Relaxed structures from a DFT study of these cases:
- an O vacancy with 2 N in place of 2 O beside it near the interface of amorphous Al2O3 on amorphous InGaZnO4
- an O vacancy near the interface of amorphous Al2O3 on amorphous InGaZnO4

They can include metastable forms and reference structures, such as a clean host or a free molecule. Learned potentials proposed many of the starting structures, and made any amorphous part.

A periodic cell (Al52Ga20In20N2O155Zn20, charge +2), relaxed in r2SCAN:
269
Lattice="11 0 0 0 11 0 0 0 25.6374" pbc="T T T"
Ga 8.395 3.829 0.142
N 10.907 9.793 0.081
O 7.496 9.461 0.244
In 2.591 3.889 0.512
O 5.725 7.108 0.557
Zn 6.7 0.167 0.655
Zn 3.521 0.481 0.723
O 1.358 7.485 0.923
O 9.101 5.428 0.982
In 3.624 7.486 1.004
O 5.753 3.207 1.131
Ga 5.678 5.241 1.067
O 3.824 5.37 1.309
In 9.259 9.256 1.304
Zn 1.331 9.456 1.376
O 8.979 2.783 1.536
In 0.025 6.039 1.549
O 3.243 9.642 1.483
O 0.229 0.903 1.605
O 3.009 2.153 1.641
Zn 10.897 2.822 1.594
O 5.465 0.337 2.142
O 0.984 4.29 2.22
Ga 5.768 2.1 2.548
O 9.599 7.551 2.566
O 6.402 5.563 2.833
Zn 8.389 5.767 2.825
O 8.748 10.629 2.762
Ga 10.443 0.289 3.139
O 4.372 7.693 3.051
Ga 2.901 1.997 3.45
O 0.458 9.676 3.38
In 4.292 9.863 3.38
Zn 8.8 2.842 3.477
O 1.015 6.628 3.572
O 7.107 1.976 3.813
O 4.617 2.718 3.885
Zn 5.015 4.734 4.005
Ga 1.367 4.777 4.02
Ga 10.762 7.986 3.965
O 2.957 0.316 4.122
O 9.259 4.581 4.152
Zn 2.895 7.107 4.203
In 6.105 7.409 4.302
O 10.127 1.584 4.366
O 6.102 9.496 4.375
O 1.744 2.949 4.457
In 7.576 10.959 4.504
O 3.204 5.208 4.56
Zn 1.633 10.125 4.938
O 7.973 7.011 5.072
O 3.011 8.784 5.106
Ga 5.773 2.422 5.495
O 6.214 4.235 5.516
Zn 0.135 2.699 5.653
O 10.783 8.1 5.754
O 0.817 4.827 5.879
In 8.292 5.062 5.909
O 8.957 10.182 5.868
O 5.141 6.816 6.105
O 6.752 1.021 6.155
In 2.798 3.987 6.348
O 4.183 2.292 6.558
Zn 0.363 6.482 6.715
In 8.786 8.247 6.703
O 1.037 10.686 6.724
In 3.994 8.3 6.913
Zn 2.81 0.863 7.051
O 9.771 2.477 7.142
In 9.986 0.349 7.236
O 1.53 2.463 7.17
O 4.266 10.392 7.338
Zn 5.678 5.376 7.372
O 9.483 6.285 7.366
O 1.893 7.568 7.576
O 7.494 4.464 7.767
O 7.06 8.824 7.83
Ga 0.975 9.165 7.798
In 6.438 10.856 7.837
O 4.005 4.495 7.99
O 10.241 8.984 8.442
In 8.08 2.596 8.543
Ga 4.404 2.71 8.505
O 8.396 0.386 8.62
O 6.075 1.925 8.689
In 0.272 3.051 8.732
Zn 8.572 5.591 8.993
O 3.332 1.181 9.109
O 4.274 8.323 9.051
Ga 3.921 10.223 9.233
O 10.92 1.006 9.338
O 5.995 6.081 9.296
O 2.021 9.735 9.307
O 9.531 3.907 9.619
Zn 2.354 7.644 9.564
In 6.353 8.143 9.667
Zn 1.636 0.505 10.013
O 1.652 3.844 10.038
O 5.663 10.451 9.972
Ga 10.052 8.036 10.064
O 8.395 7.145 10.209
O 4.558 3.41 10.367
Ga 4.763 5.272 10.371
O 0.563 7.054 10.371
In 9.36 0.316 10.591
Zn 6.043 1.505 10.613
O 7.977 1.894 10.744
O 3.249 6.41 10.755
Ga 2.91 2.965 11.155
O 9.855 9.431 11.335
In 1.378 5.433 11.473
O 2.122 1.388 11.64
In 9.272 3.259 11.665
O 3.431 9.336 11.822
Zn 7.525 6.386 11.952
Ga 4.262 7.51 12.012
O 5.96 8.45 11.976
O 5.425 5.927 12.05
Zn 5.114 10.34 12.227
O 5.192 1.266 12.292
O 10.831 4.396 12.387
O 7.987 4.633 12.439
O 10.157 1.29 12.464
O 2.843 4.218 12.477
Ga 0.961 1.271 13.034
Ga 9.875 8.831 13.102
O 8.342 7.742 13.236
Ga 2.316 9.11 13.294
Zn 4.326 4.877 13.439
O 0.601 8.111 13.441
O 3.254 7.366 13.538
Ga 5.95 2.059 13.725
Ga 6.742 8.474 13.793
O 7.812 2.254 13.869
O 1.414 10.706 13.865
O 6.33 10.235 14.036
O 5.843 3.857 14.083
Al 0.078 4.139 14.104
Al 7.739 4.117 14.104
O 0.863 2.57 14.301
O 1.244 5.411 14.396
O 9.533 9.96 14.51
In 9.285 1.073 14.766
O 9.472 4.03 14.875
Al 0.788 7.025 14.857
O 7.42 5.608 15.074
O 3.136 9.307 15.064
O 5.72 7.637 15.197
O 4.085 5.728 15.326
Al 3.741 7.59 15.327
O 5.324 1.463 15.393
O 10.225 7.246 15.619
Al 1.901 10.438 15.62
Al 6.217 10.955 15.651
O 2.982 3.39 15.793
Al 5.783 5.66 15.842
Al 2.383 5.072 15.939
Al 8.661 6.465 16.038
Al 9.778 9.004 16.027
Al 1.296 2.498 16.112
O 2.063 7.03 16.075
O 7.868 0.281 16.23
O 2.162 0.996 16.28
O 8.156 8.232 16.296
O 10.436 1.884 16.356
Al 4.535 2.786 16.379
O 0.428 9.668 16.356
O 0.586 4.186 16.514
Al 9.778 3.581 16.734
O 5.699 4.105 16.82
O 5.551 9.791 16.768
Al 6.47 8.207 16.909
O 8.049 2.836 17.218
O 8.914 5.171 17.246
O 4.104 7.727 17.279
O 6.632 6.379 17.38
Al 7.264 4.352 17.643
O 2.68 10.174 17.676
Al 7.929 1.177 17.757
O 2.564 5.206 17.778
Al 4.188 9.391 17.792
O 4.224 1.93 17.875
Al 2.641 6.936 17.998
Al 2.593 1.048 18.139
O 1.453 2.483 18.136
Al 0.927 9.612 18.074
Al 1.107 4.316 18.43
O 10.139 9.09 18.541
O 6.471 0.581 18.59
O 1.351 7.992 18.588
O 10.222 3.473 18.668
O 6.784 8.513 18.676
O 9.327 0.852 18.787
O 0.807 0.17 18.932
Al 10.883 1.81 18.894
O 0.092 5.748 18.898
Al 7.22 6.802 19.117
Al 9.46 5.054 19.34
Al 10.663 7.443 19.268
Al 5.081 1.531 19.387
O 7.507 4.736 19.374
O 8.935 6.848 19.437
O 4.598 9.409 19.551
Al 6.409 10.02 19.672
Al 9.509 10.321 19.658
O 3.292 6.893 19.831
O 3.356 0.893 19.863
O 1.892 4.171 20.204
O 5.872 6.361 20.222
O 5.964 2.826 20.346
O 7.979 10.283 20.442
Al 4.919 7.81 20.586
O 0.444 1.825 20.668
Al 6.145 4.635 20.744
O 2.155 9.699 20.715
Al 0.974 0.065 20.81
Al 3.018 5.382 20.8
O 5.581 0.369 20.855
Al 3.802 10.485 20.908
O 0.265 7.5 20.954
Al 2.071 7.904 21.01
O 10.425 10.292 21.132
O 9.771 4.879 21.178
O 6.243 8.771 21.339
Al 1.361 3.046 21.461
O 4.38 4.528 21.538
Al 6.495 1.721 21.69
Al 0.243 5.87 21.888
O 3.751 8.249 21.865
O 2.044 6.257 21.976
Al 7.561 9.633 22.004
O 8.198 2.228 22.192
O 7.218 4.801 22.239
Al 8.783 3.94 22.315
O 2.674 2.364 22.496
O 1.088 0.072 22.641
O 0.642 4.121 22.645
O 3.873 10.893 22.728
O 8.966 9.107 22.841
Al 4.102 3.363 22.873
O 7.017 0.072 23.041
Al 10.528 10.177 22.974
O 5.587 2.413 23.053
Al 2.471 0.773 23.355
O 5.31 6.476 23.447
O 10.705 6.554 23.47
Al 4.235 7.793 23.478
Al 8.327 1.258 23.717
Al 6.797 5.731 23.696
Al 5.321 10.768 23.713
Al 9.486 7.767 23.831
O 9.902 0.578 24.029
O 9.326 3.973 24.054
O 5.377 9.06 24.187
Al 0.113 4.091 24.298
O 7.855 7.125 24.256
O 2.885 7.614 24.549
N 10.931 8.816 24.541
O 4.051 3.513 24.634
Al 1.146 7.224 24.716
O 2.073 0.572 25.019
Al 5.699 2.651 24.98
O 5.127 0.807 25.127
O 7.466 1.956 25.08
O 6.743 4.595 25.087
Al 6.605 8.142 25.124
O 1.061 5.306 25.224
O 0.494 2.671 25.283
Al 0.304 0.74 25.415

A periodic cell (Al52Ga20In20N2O155Zn20, charge +3, net moment 1 μB), relaxed in r2SCAN:
269
Lattice="11 0 0 0 11 0 0 0 25.6374" pbc="T T T"
N 10.976 9.691 0.149
O 7.537 9.511 0.233
Ga 8.449 3.849 0.263
In 2.654 4.017 0.477
O 5.968 7.165 0.606
Zn 6.923 0.264 0.752
Zn 3.567 0.604 0.762
O 1.348 7.758 0.921
Ga 5.789 5.297 1.044
O 9.207 5.424 1.049
In 3.894 7.625 1.049
O 5.814 3.258 1.146
In 9.241 9.156 1.232
O 3.927 5.483 1.267
O 0.329 1.053 1.546
In 0.088 6.207 1.495
Zn 1.431 9.676 1.473
O 3.339 9.786 1.529
O 9.123 2.786 1.601
O 3.061 2.263 1.661
Zn 0.003 3.035 1.654
O 1.125 4.489 2.155
O 5.74 0.353 2.364
O 8.715 10.758 2.488
Ga 5.809 2.19 2.581
O 9.592 7.592 2.598
O 6.458 5.58 2.848
Zn 8.448 5.832 2.921
Ga 10.378 0.388 2.984
O 4.392 7.759 3.075
O 0.415 9.794 3.314
Ga 2.874 2.111 3.465
Zn 8.873 2.924 3.531
O 1.016 6.761 3.542
In 4.261 9.943 3.476
O 7.183 2.143 3.798
O 4.612 2.773 3.897
Zn 5.034 4.782 3.974
Ga 1.417 4.917 3.992
Ga 10.753 8.102 3.972
O 2.902 0.421 4.111
In 7.357 0.001 4.184
O 9.388 4.623 4.225
Zn 2.89 7.179 4.173
In 6.087 7.405 4.341
O 10.168 1.531 4.409
O 1.646 3.068 4.394
O 3.236 5.28 4.549
O 6.005 9.47 4.496
Zn 1.571 10.26 4.934
O 7.96 6.965 5.05
O 2.91 8.873 5.041
Ga 5.683 2.512 5.533
O 6.184 4.305 5.536
O 8.797 10.116 5.455
Zn 0.143 3.058 5.688
O 10.709 8.212 5.758
O 0.889 5.026 5.865
O 6.576 0.994 5.953
In 8.319 5.044 5.961
O 5.047 6.881 6.115
In 9.787 0.635 6.424
In 2.804 4.166 6.432
O 4.101 2.42 6.592
In 8.704 8.312 6.624
O 0.855 10.837 6.662
Zn 0.301 6.612 6.762
In 3.846 8.359 6.875
O 9.693 2.718 6.965
Zn 2.682 1.016 7.083
O 1.474 2.667 7.227
O 4.119 10.457 7.247
Zn 5.664 5.461 7.367
O 9.441 6.352 7.395
O 1.755 7.758 7.568
In 6.33 10.867 7.645
O 7.437 4.49 7.778
O 7.056 8.875 7.803
Ga 0.819 9.373 7.832
O 8.427 0.481 8.063
O 4.011 4.581 8.087
In 8.046 2.59 8.461
O 6.041 1.929 8.65
Ga 4.375 2.752 8.578
O 10.114 9.089 8.553
In 0.204 3.096 8.845
Zn 8.517 5.56 9.024
O 4.174 8.373 8.996
O 3.283 1.214 9.083
Ga 3.847 10.275 9.149
O 5.945 6.157 9.263
O 1.936 9.82 9.306
O 10.935 1.131 9.483
Zn 2.273 7.698 9.544
In 6.279 8.2 9.64
O 9.378 3.815 9.665
O 5.655 10.425 9.766
In 9.34 10.924 9.883
Zn 1.621 0.558 10.113
O 1.593 3.925 10.145
Ga 9.998 7.931 10.078
O 8.333 7.104 10.212
Ga 4.689 5.306 10.286
O 0.516 6.976 10.311
O 4.474 3.447 10.407
Zn 6.066 1.253 10.549
O 8.02 1.452 10.537
O 3.202 6.444 10.722
O 9.775 9.408 11.238
Ga 2.848 3.019 11.261
In 1.355 5.494 11.579
O 2.208 1.368 11.72
In 9.007 2.84 11.683
Zn 7.513 6.299 11.939
O 5.872 8.513 11.933
O 3.34 9.339 11.851
O 5.426 5.933 11.986
Ga 4.227 7.525 11.959
O 5.162 1.221 12.225
O 10.883 3.298 12.355
O 8.131 4.568 12.41
Zn 4.94 10.333 12.402
O 2.791 4.258 12.602
O 10.16 1.136 12.772
Ga 9.766 8.914 13.015
Ga 1.008 1.192 13.083
O 8.264 7.762 13.174
O 0.506 8.182 13.316
Ga 2.242 9.056 13.331
Zn 4.363 4.926 13.416
O 0.366 5.482 13.451
O 3.238 7.279 13.47
Ga 5.873 2.018 13.683
O 7.737 2.144 13.661
Ga 6.654 8.434 13.752
O 5.851 3.827 14.01
Al 7.722 4.031 14.043
O 1.445 10.652 13.961
Al 0.054 3.867 14.117
O 6.201 10.179 14.075
O 1.054 2.426 14.382
Al 0.556 6.848 14.504
O 9.496 9.963 14.49
In 9.264 1.111 14.803
O 9.395 3.632 14.841
O 7.462 5.536 15.03
O 3.043 9.153 15.116
O 5.732 7.574 15.215
Al 3.577 7.438 15.309
O 5.307 1.438 15.389
O 4.101 5.655 15.377
O 10.151 7.184 15.485
O 1.889 6.67 15.595
Al 1.881 10.344 15.718
Al 6.16 10.909 15.683
Al 5.816 5.646 15.817
O 3.049 3.364 15.929
Al 9.802 8.934 15.902
O 0.616 4.225 15.976
Al 8.62 6.457 16.045
Al 1.413 2.453 16.133
Al 2.392 5.004 16.083
O 7.82 0.284 16.225
O 8.198 8.237 16.343
O 2.226 0.911 16.361
O 10.552 1.841 16.537
Al 4.586 2.719 16.459
O 0.37 9.588 16.456
Al 9.828 3.54 16.672
O 5.751 4.056 16.79
O 5.5 9.714 16.805
Al 6.522 8.204 16.91
O 8.951 5.098 17.153
O 8.112 2.759 17.254
O 6.663 6.364 17.343
O 3.839 7.62 17.266
Al 7.306 4.268 17.602
O 2.641 10.049 17.747
Al 7.915 1.108 17.8
O 2.294 5.249 17.849
Al 4.145 9.254 17.835
O 4.271 1.859 17.961
O 1.535 2.541 18.099
Al 2.6 0.976 18.189
Al 0.874 9.506 18.184
Al 2.661 6.869 18.371
O 10.379 3.563 18.529
O 6.488 0.504 18.661
Al 10.9 1.769 18.677
O 1.244 7.848 18.731
O 6.76 8.458 18.707
O 9.327 0.847 18.832
Al 1.179 4.236 18.809
O 10.164 9.086 18.826
O 0.853 0.165 18.904
Al 7.207 6.736 19.097
O 8.949 6.702 19.217
O 7.479 4.647 19.323
Al 9.415 4.933 19.345
Al 5.108 1.476 19.489
Al 10.566 7.433 19.509
O 0.194 5.648 19.596
O 4.556 9.304 19.621
Al 6.401 9.935 19.775
Al 9.498 10.377 19.803
O 3.285 0.825 19.939
O 3.574 6.688 19.864
O 2.15 4.08 20.325
O 6.031 6.341 20.359
O 0.509 1.913 20.524
O 5.965 2.75 20.504
O 7.97 10.232 20.556
Al 4.918 7.72 20.679
Al 1.025 0.181 20.79
Al 6.17 4.58 20.807
O 5.527 0.299 20.887
O 2.096 9.679 20.942
Al 3.025 5.46 20.989
Al 3.802 10.431 20.971
O 9.628 4.517 21.072
O 10.48 10.428 21.218
O 10.444 7.406 21.32
O 6.231 8.75 21.439
Al 1.485 2.943 21.507
Al 0.039 5.619 21.624
O 4.426 4.618 21.685
O 1.759 6.382 21.849
Al 6.543 1.554 21.851
Al 1.847 8.194 21.939
O 3.72 8.115 22.027
Al 7.577 9.635 22.165
O 8.254 2.105 22.259
O 7.232 4.715 22.304
Al 8.743 3.819 22.351
O 2.839 2.377 22.53
O 1.118 0.365 22.635
O 0.692 4.052 22.574
O 3.905 10.807 22.828
Al 4.226 3.394 22.94
O 6.937 0.074 23.049
O 9.068 9.267 23.03
Al 10.675 10.246 23.021
Al 9.788 7.602 23.054
O 5.661 2.392 23.17
O 10.193 5.871 23.318
Al 2.582 0.823 23.368
N 0.58 8.474 23.47
O 5.38 6.391 23.57
Al 4.449 7.787 23.57
Al 6.937 5.759 23.7
Al 5.369 10.751 23.828
Al 8.685 1.648 23.939
O 7.96 7.195 24.031
O 9.338 3.503 24.109
Al 0.054 4.445 24.168
O 5.513 9.046 24.242
O 10.124 0.665 24.275
O 4.133 3.539 24.696
O 3.152 7.693 24.713
Al 1.43 7.411 24.782
O 2.143 0.714 25.037
Al 5.742 2.599 25.042
O 6.911 4.658 25.145
O 1.093 5.629 25.121
Al 6.822 8.139 25.063
O 7.513 1.909 25.232
O 5.171 0.793 25.256
O 0.673 3.05 25.308
Al 0.493 1.209 25.387

A periodic cell (Al52Ga20In20N2O155Zn20, charge +3, net moment 1 μB), relaxed in r2SCAN:
269
Lattice="11 0 0 0 11 0 0 0 25.6374" pbc="T T T"
Ga 8.386 3.76 0.129
N 10.727 9.841 0.064
O 7.457 9.342 0.171
In 2.673 3.854 0.567
Zn 3.429 0.43 0.744
O 5.769 7.168 0.659
O 1.16 7.427 0.655
Zn 6.318 10.679 0.782
O 9.089 5.352 0.991
In 3.684 7.509 1.032
Ga 5.707 5.277 1.089
O 5.732 3.189 1.158
O 3.841 5.4 1.3
Zn 1.211 9.344 1.346
In 9.113 9.142 1.368
O 8.988 2.73 1.547
In 10.968 6.016 1.538
O 3.117 9.562 1.49
O 0.239 0.867 1.634
Zn 10.899 2.796 1.631
O 2.964 2.108 1.657
O 5.237 0.273 2.189
O 0.994 4.29 2.167
Ga 5.714 2.033 2.532
O 9.535 7.469 2.59
Zn 8.362 5.667 2.835
O 8.692 10.56 2.783
O 6.384 5.546 2.866
Ga 10.39 0.24 3.124
O 4.334 7.678 3.087
O 0.395 9.598 3.318
Ga 2.844 1.953 3.476
Zn 8.746 2.772 3.475
O 1.006 6.623 3.487
In 4.168 9.812 3.485
O 7.056 1.885 3.775
O 4.571 2.66 3.882
Zn 5.002 4.681 4.013
Ga 1.342 4.765 3.99
Ga 10.717 7.922 3.967
O 2.825 0.278 4.157
O 9.233 4.507 4.169
Zn 2.884 7.057 4.254
In 6.092 7.386 4.321
O 10.068 1.508 4.378
O 1.657 2.933 4.419
O 6.056 9.473 4.363
O 3.181 5.16 4.527
In 7.546 10.916 4.544
Zn 1.503 10.052 4.959
O 7.949 6.981 5.109
O 2.937 8.753 5.126
Ga 5.717 2.383 5.502
O 6.197 4.183 5.51
Zn 0.076 2.676 5.636
O 10.77 8.083 5.742
O 0.802 4.855 5.843
In 8.279 5.025 5.927
O 8.933 10.15 5.892
O 5.075 6.793 6.097
O 6.709 0.997 6.162
In 2.748 3.978 6.343
O 4.123 2.273 6.548
Zn 0.354 6.482 6.744
In 8.764 8.223 6.734
O 0.986 10.673 6.739
In 3.957 8.287 6.941
Zn 2.756 0.848 7.045
O 9.718 2.486 7.131
In 9.942 0.354 7.246
O 1.47 2.463 7.151
O 4.22 10.378 7.34
Zn 5.642 5.373 7.383
O 9.477 6.263 7.377
O 1.86 7.578 7.599
O 7.452 4.477 7.779
O 7.021 8.812 7.837
Ga 0.941 9.173 7.845
In 6.399 10.849 7.859
O 3.963 4.486 7.967
Ga 4.358 2.708 8.5
O 10.2 8.973 8.454
O 8.355 0.391 8.629
In 8.037 2.603 8.553
O 6.032 1.93 8.681
In 0.232 3.058 8.73
Zn 8.546 5.593 9.005
O 3.286 1.184 9.097
O 4.238 8.329 9.07
Ga 3.881 10.229 9.245
O 10.878 1.012 9.332
O 5.949 6.084 9.3
O 1.983 9.744 9.336
O 9.494 3.907 9.622
Zn 2.323 7.651 9.592
In 6.319 8.141 9.681
Zn 1.595 0.525 10.017
O 1.615 3.853 10.033
O 5.625 10.464 9.975
Ga 10.015 8.04 10.088
O 8.36 7.146 10.218
O 4.522 3.417 10.361
Ga 4.737 5.278 10.395
O 0.53 7.066 10.386
In 9.321 0.329 10.6
Zn 6 1.523 10.612
O 7.936 1.907 10.748
O 3.22 6.414 10.772
Ga 2.875 2.981 11.152
O 9.812 9.444 11.345
In 1.345 5.441 11.477
O 2.09 1.405 11.638
In 9.23 3.272 11.675
O 3.413 9.351 11.82
Zn 7.5 6.404 11.967
Ga 4.235 7.522 12.021
O 5.938 8.458 11.982
O 5.395 5.937 12.067
Zn 5.09 10.356 12.235
O 5.168 1.283 12.299
O 10.792 4.413 12.388
O 10.124 1.307 12.465
O 2.811 4.225 12.481
O 7.952 4.651 12.453
Ga 0.928 1.299 13.03
Ga 9.847 8.856 13.115
O 8.32 7.756 13.257
Ga 2.292 9.135 13.288
Zn 4.291 4.884 13.449
O 0.577 8.143 13.441
O 3.223 7.392 13.545
Ga 5.931 2.079 13.725
Ga 6.717 8.49 13.799
O 7.795 2.282 13.88
O 1.392 10.733 13.854
O 6.304 10.25 14.038
O 5.812 3.873 14.103
Al 7.708 4.141 14.12
Al 0.045 4.172 14.104
O 0.811 2.592 14.305
O 1.218 5.439 14.392
O 9.505 9.985 14.526
In 9.27 1.099 14.774
O 9.446 4.079 14.892
Al 0.77 7.056 14.853
O 7.389 5.626 15.099
O 3.12 9.339 15.063
O 5.695 7.658 15.211
O 4.054 5.755 15.328
Al 3.714 7.617 15.328
O 5.297 1.483 15.392
O 10.209 7.273 15.619
Al 1.88 10.47 15.6
Al 6.192 10.977 15.648
O 2.952 3.417 15.782
Al 2.356 5.102 15.936
Al 5.747 5.687 15.853
Al 8.652 6.489 16.029
Al 9.759 9.025 16.041
Al 1.269 2.535 16.108
O 2.037 7.062 16.082
O 7.84 0.32 16.227
O 2.122 1.024 16.274
O 8.136 8.247 16.315
O 0.419 9.686 16.341
O 10.409 1.924 16.382
Al 4.51 2.816 16.363
O 0.564 4.226 16.518
Al 9.754 3.627 16.739
O 5.663 4.133 16.833
O 5.542 9.816 16.78
Al 6.448 8.224 16.917
O 8.022 2.892 17.22
O 8.898 5.22 17.27
O 4.08 7.753 17.292
O 6.595 6.396 17.407
Al 7.231 4.406 17.647
Al 7.898 1.231 17.74
O 2.667 10.208 17.675
O 2.551 5.235 17.776
Al 4.167 9.42 17.785
O 4.188 1.955 17.858
Al 2.615 6.961 17.999
Al 2.56 1.079 18.119
O 1.436 2.525 18.131
Al 0.918 9.639 18.05
Al 1.099 4.351 18.428
O 10.122 9.117 18.512
O 6.444 0.637 18.587
O 1.341 8.032 18.61
O 10.202 3.517 18.678
O 6.744 8.537 18.694
O 9.298 0.891 18.763
O 0.794 0.202 18.897
Al 10.856 1.846 18.855
O 0.09 5.784 18.918
Al 7.203 6.832 19.128
Al 9.443 5.103 19.326
Al 10.651 7.481 19.272
Al 5.042 1.582 19.366
O 7.488 4.775 19.39
O 8.921 6.895 19.439
O 4.571 9.451 19.554
Al 9.476 10.356 19.61
Al 6.382 10.071 19.654
O 3.314 0.948 19.866
O 3.263 6.912 19.855
O 1.924 4.208 20.215
O 5.901 2.882 20.343
O 5.856 6.399 20.253
O 7.956 10.308 20.417
O 0.434 1.861 20.628
Al 4.905 7.86 20.567
O 2.156 9.727 20.731
Al 0.976 0.107 20.758
O 5.555 0.408 20.838
Al 6.134 4.675 20.754
Al 3.024 5.416 20.855
Al 3.788 10.551 20.898
O 0.264 7.519 20.967
Al 2.062 7.934 21.011
O 10.408 10.357 21.07
O 9.736 4.972 21.191
Al 1.367 3.057 21.429
O 6.203 8.82 21.367
Al 6.484 1.755 21.643
O 4.392 4.601 21.648
Al 0.233 5.89 21.884
O 3.743 8.22 21.882
O 2.031 6.27 22.045
Al 7.562 9.651 21.982
O 8.182 2.265 22.126
Al 8.782 3.964 22.29
O 7.192 4.804 22.262
O 2.643 2.389 22.525
O 1.055 0.134 22.593
O 0.59 4.114 22.593
O 8.998 9.075 22.739
O 3.846 10.92 22.726
Al 4.103 3.335 22.891
Al 10.463 10.318 22.885
O 7.04 0.092 23.028
O 5.537 2.306 23.042
Al 2.432 0.777 23.355
O 10.87 6.666 23.54
Al 4.294 7.917 23.486
Al 8.29 1.324 23.68
Al 6.927 5.725 23.74
O 5.609 6.809 23.656
Al 5.328 10.892 23.686
Al 9.544 7.804 23.816
O 9.861 0.656 23.984
O 9.335 4.044 24.02
Al 0.117 3.948 24.254
O 8.015 7.077 24.301
O 5.319 9.204 24.26
N 10.648 9.15 24.537
O 4.092 3.507 24.646
Al 1.385 6.78 24.603
O 2.991 7.494 24.552
O 2.014 0.504 25.013
O 7.489 2.168 24.963
Al 5.71 2.633 25.026
Al 6.54 8.014 24.97
O 1.224 5.067 25.113
O 5.153 0.812 25.192
O 6.734 4.666 25.151
O 0.395 2.579 25.282
Al 0.248 0.76 25.437
